Relaxed structures: I4/mcm W2B(101) on Fd-3m LiGa(110)

4 cells of W2B(101) on 3 of LiGa(110), with [10-1] along [1-1-2]; the film is strained by +3.0% and −4.1% in the plane and +0.6% along its normal. The learned potential PET-MAD placed the film on the substrate, for up to three pairs of terminations. DFT then relaxed up to 6 Å on each side of the interface, with the rest of the substrate held and the rest of the film rigid, and the same atoms of each slab alone.

The interface (28 B, 36 Ga, 36 Li and 56 W atoms), relaxed in r2SCAN+rVV10:
156
Lattice="4.341 6.1391 0 -8.682 6.1391 0 0 0 38.4" pbc="T T F"
Li -2.178 2.951 6.98
Li -4.347 4.726 6.997
Li -0.006 4.726 6.997
Li -6.519 9.09 6.98
Li -2.178 9.09 6.98
Li -4.347 10.865 6.997
Ga -0.002 1.467 7.246
Ga -6.514 6.216 7.248
Ga -2.173 6.216 7.248
Ga 2.168 6.216 7.248
Ga -4.343 7.606 7.246
Ga -0.002 7.606 7.246
Li -2.17 1.565 9.422
Ga -4.344 3.091 9.372
Ga -0.003 3.091 9.372
Ga -2.174 4.584 9.367
Ga 2.167 4.584 9.367
Li -4.343 6.113 9.422
Li -0.002 6.113 9.422
Li -6.511 7.704 9.422
Li -2.17 7.704 9.422
Ga -4.344 9.23 9.372
Ga -2.174 10.723 9.367
Li -4.343 12.252 9.422
Ga 0 1.542 11.591
Li -2.17 3.078 11.58
Li 2.171 3.078 11.58
Li -4.342 4.599 11.581
Li -0.001 4.599 11.581
Ga -6.511 6.133 11.591
Ga -2.17 6.133 11.591
Ga 2.171 6.133 11.591
Ga -4.34 7.681 11.591
Ga 0 7.681 11.591
Li -2.17 9.217 11.58
Li -4.342 10.738 11.581
Ga 0.021 3.132 13.749
Ga -6.54 4.641 13.741
Ga 2.187 4.621 13.727
Li -4.327 6.093 13.723
Ga -2.179 4.531 13.772
Li 4.306 6.104 13.794
Li -6.531 7.672 13.77
Li -2.162 7.659 13.752
Ga -4.352 9.213 13.777
Ga -0.037 9.23 13.805
Li -2.181 1.645 13.863
Li 0.022 6.03 13.923
Ga -0.039 1.633 15.798
Ga -2.065 5.995 15.824
Li -2.073 9.316 15.817
Li 2.078 3.176 15.93
Ga 2.213 6.111 15.888
Ga -4.385 7.581 15.872
Ga -6.631 6.191 15.994
Ga 0.021 7.602 16.037
Li -4.345 4.841 16.076
Li -4.383 10.584 16.21
Li -2.156 3.023 16.632
Li 0.08 4.787 17.35
Li -2.244 7.662 17.588
Li -0.046 0.46 17.938
Ga -4.518 3.237 18.095
Ga -4.393 8.468 18.234
Ga -2.52 10.54 18.156
Ga -2.64 5.152 18.43
Li 1.725 6.735 18.375
Li -7.007 8.31 18.365
Li -5.086 6.026 18.897
Ga -0.728 2.915 19.136
Ga -5.211 10.698 19.126
Li -0.588 7.166 19.157
W -3.076 2.738 20.254
W 1.22 4.263 20.321
W -7.407 5.791 20.339
W -3.082 7.29 20.262
B 0.793 1.925 20.503
B -3.586 4.998 20.62
B 0.825 6.569 20.629
B -3.566 9.571 20.572
W -5.608 8.277 20.729
W -1.307 9.772 20.669
W -1.253 5.165 20.759
W 3.114 6.74 20.753
W -0.693 2.929 22.034
W -5.053 5.991 21.966
W -0.711 7.544 21.987
W -5.024 10.604 22.005
B -2.739 6.15 22.229
B 1.601 7.685 22.222
B 1.619 3.112 22.267
B -2.717 10.769 22.274
W -3.244 3.864 22.604
W 1.106 5.426 22.619
W -7.575 6.989 22.612
W -3.228 8.484 22.595
W -1.24 5.282 23.815
W 3.11 6.806 23.812
W -5.561 8.341 23.817
W -1.229 9.881 23.814
B -1.746 2.966 24.148
B 2.595 4.49 24.139
B -6.092 6.03 24.128
B -1.746 7.572 24.141
W 0.57 3.182 24.404
W -3.775 6.249 24.375
W 0.572 7.783 24.385
W -3.773 10.856 24.394
W -3.179 3.991 25.642
W 1.162 5.526 25.642
W -7.52 7.06 25.642
W -3.179 8.595 25.642
B -0.847 4.228 25.925
B 3.494 5.763 25.925
B -5.188 7.298 25.925
B -0.847 8.832 25.925
W -1.4 1.901 26.212
W -5.741 4.971 26.212
W -1.4 6.505 26.212
W -5.741 9.575 26.212
W 0.622 3.261 27.447
W -3.72 6.331 27.447
W 0.622 7.865 27.447
W -3.719 10.935 27.447
B 0.081 0.923 27.772
B -4.26 3.993 27.772
B 0.081 5.528 27.772
B -4.26 8.597 27.772
W -1.927 4.215 28.013
W 2.414 5.75 28.013
W -6.268 7.285 28.013
W -1.926 8.82 28.013
W -1.351 1.984 29.253
W -5.692 5.054 29.253
W -1.351 6.589 29.253
W -5.692 9.658 29.253
B 0.99 2.186 29.47
B -3.351 5.255 29.47
B 0.99 6.79 29.47
B -3.351 9.86 29.47
W -3.932 2.925 29.936
W 0.409 4.46 29.936
W -8.273 5.995 29.936
W -3.932 7.53 29.936
W -1.939 4.352 31.079
W 2.402 5.887 31.079
W -6.28 7.422 31.079
W -1.939 8.956 31.079
B -2.42 2.017 31.449
B 1.921 3.552 31.449
B -6.761 5.087 31.449
B -2.42 6.621 31.449
W -0.171 2.306 31.481
W -4.512 5.375 31.481
W -0.171 6.91 31.481
W -4.512 9.98 31.481

The strained slab of I4/mcm W2B(101) alone (28 B and 56 W atoms), relaxed in r2SCAN+rVV10:
84
Lattice="4.341 6.1391 0 -8.682 6.1391 0 0 0 25.6" pbc="T T F"
B 0.651 1.82 7.285
W -3.073 2.725 7.265
W 1.268 4.259 7.265
B -3.69 4.889 7.285
W -7.414 5.794 7.265
B 0.651 6.424 7.285
W -3.072 7.329 7.265
B -3.69 9.493 7.285
W -1.396 5.243 7.691
W 2.945 6.777 7.691
W -5.737 8.312 7.691
W -1.396 9.847 7.691
W -0.639 2.989 8.804
W -4.98 6.059 8.804
W -0.639 7.594 8.804
W -4.98 10.663 8.804
B 1.69 3.234 9.273
B -2.651 6.304 9.273
B 1.69 7.839 9.273
B -2.651 10.908 9.273
W -3.263 3.947 9.472
W 1.078 5.482 9.472
W -7.604 7.017 9.472
W -3.263 8.552 9.472
W -1.232 5.243 10.706
W 3.109 6.778 10.706
W -5.573 8.313 10.706
W -1.232 9.848 10.706
B -1.81 2.899 10.927
B 2.531 4.433 10.927
B -6.151 5.968 10.927
B -1.81 7.503 10.927
W 0.517 3.177 11.283
W -3.824 6.247 11.283
W 0.517 7.781 11.283
W -3.824 10.851 11.283
W -3.196 3.99 12.517
W 1.145 5.524 12.517
W -7.537 7.059 12.517
W -3.196 8.594 12.517
B -0.864 4.227 12.8
B 3.477 5.761 12.8
B -5.205 7.296 12.8
B -0.864 8.831 12.8
W -1.417 1.9 13.087
W -5.758 4.969 13.087
W -1.417 6.504 13.087
W -5.758 9.573 13.087
W 0.605 3.26 14.321
W -3.736 6.329 14.321
W 0.605 7.864 14.321
W -3.736 10.933 14.321
B 0.064 0.922 14.646
B -4.277 3.992 14.646
B 0.064 5.526 14.646
B -4.277 8.596 14.646
W -1.943 4.214 14.888
W 2.398 5.749 14.888
W -6.284 7.283 14.888
W -1.943 8.818 14.888
W -1.368 1.983 16.127
W -5.709 5.053 16.127
W -1.368 6.587 16.127
W -5.709 9.657 16.127
B 0.973 2.184 16.344
B -3.368 5.254 16.344
B 0.973 6.789 16.344
B -3.368 9.858 16.344
W -3.949 2.924 16.811
W 0.392 4.459 16.811
W -8.29 5.994 16.811
W -3.949 7.528 16.811
W -1.956 4.351 17.954
W 2.385 5.885 17.954
W -6.297 7.42 17.954
W -1.956 8.955 17.954
B -2.436 2.015 18.324
B 1.905 3.55 18.324
B -6.777 5.085 18.324
B -2.436 6.62 18.324
W -0.187 2.305 18.355
W -4.528 5.374 18.355
W -0.187 6.909 18.355
W -4.528 9.979 18.355
